Relaxed surfaces of TlIn2I3 (Cmcm)

Miller indices refer to the conventional cell with roughly a = 14.2 Å, b = 12.8 Å, c = 4.8 Å. A slab's termination, or an adsorbate's site, needn't be the most stable one. Unless it was free, the lattice is the bulk crystal's, which may come from another functional.

A (010) slab (12 I, 8 In and 4 Tl atoms), relaxed in r2SCAN+rVV10:
24
Lattice="4.834 0 0 0 14.3343 0 0 0 24.6055" pbc="T T F"
Tl 3.626 0 7.238
In 3.626 4.789 7.264
In 3.626 9.546 7.264
I 1.209 7.167 7.682
I 1.209 2.402 7.806
I 1.209 11.933 7.806
I 3.626 0 10.495
I 3.626 4.768 10.454
I 3.626 9.567 10.454
In 1.209 2.368 11.022
Tl 1.209 7.167 10.962
In 1.209 11.966 11.022
In 3.626 2.368 13.583
Tl 3.626 7.167 13.644
In 3.626 11.966 13.583
I 1.209 0 14.111
I 1.209 4.768 14.151
I 1.209 9.567 14.151
I 3.626 2.402 16.799
I 3.626 11.933 16.799
I 3.626 7.167 16.924
In 1.209 4.789 17.341
In 1.209 9.546 17.341
Tl 1.209 0 17.367

A (010) slab with CO added as an adsorbate (1 C, 24 I, 16 In, 1 O and 8 Tl atoms), relaxed in r2SCAN+rVV10 with the first 30 atoms held:
50
Lattice="9.6681 0 0 0 14.3343 0 0 0 24.6055" pbc="T T F"
Tl 3.626 0 5.988
Tl 8.46 0 5.988
In 3.626 4.789 6.014
In 8.46 4.789 6.014
In 3.626 9.546 6.014
In 8.46 9.546 6.014
I 1.209 7.167 6.432
I 6.043 7.167 6.432
I 1.209 2.402 6.556
I 6.043 2.402 6.556
I 1.209 11.933 6.556
I 6.043 11.933 6.556
I 3.626 0 9.245
I 8.46 0 9.245
I 3.626 4.768 9.204
I 8.46 4.768 9.204
I 3.626 9.567 9.204
I 8.46 9.567 9.204
Tl 1.209 7.167 9.712
Tl 6.043 7.167 9.712
In 1.209 2.368 9.772
In 6.043 2.368 9.772
In 1.209 11.966 9.772
In 6.043 11.966 9.772
In 3.626 2.368 12.333
In 8.46 2.368 12.333
In 3.626 11.966 12.333
In 8.46 11.966 12.333
Tl 3.626 7.167 12.394
Tl 8.46 7.167 12.394
I 1.206 0 12.869
I 6.038 0 12.861
I 1.204 4.769 12.888
I 6.039 4.77 12.886
I 1.204 9.566 12.888
I 6.039 9.564 12.886
I 8.448 2.405 15.541
I 8.448 11.93 15.541
I 3.617 2.402 15.553
I 3.617 11.933 15.553
I 3.612 7.167 15.668
I 8.452 7.167 15.665
Tl 1.188 0 16.135
Tl 6.026 0 16.122
In 1.187 4.805 16.075
In 6.033 4.806 16.074
In 1.187 9.529 16.075
In 6.033 9.528 16.074
C 3.678 0.05 19.57
O 2.716 0.05 20.157
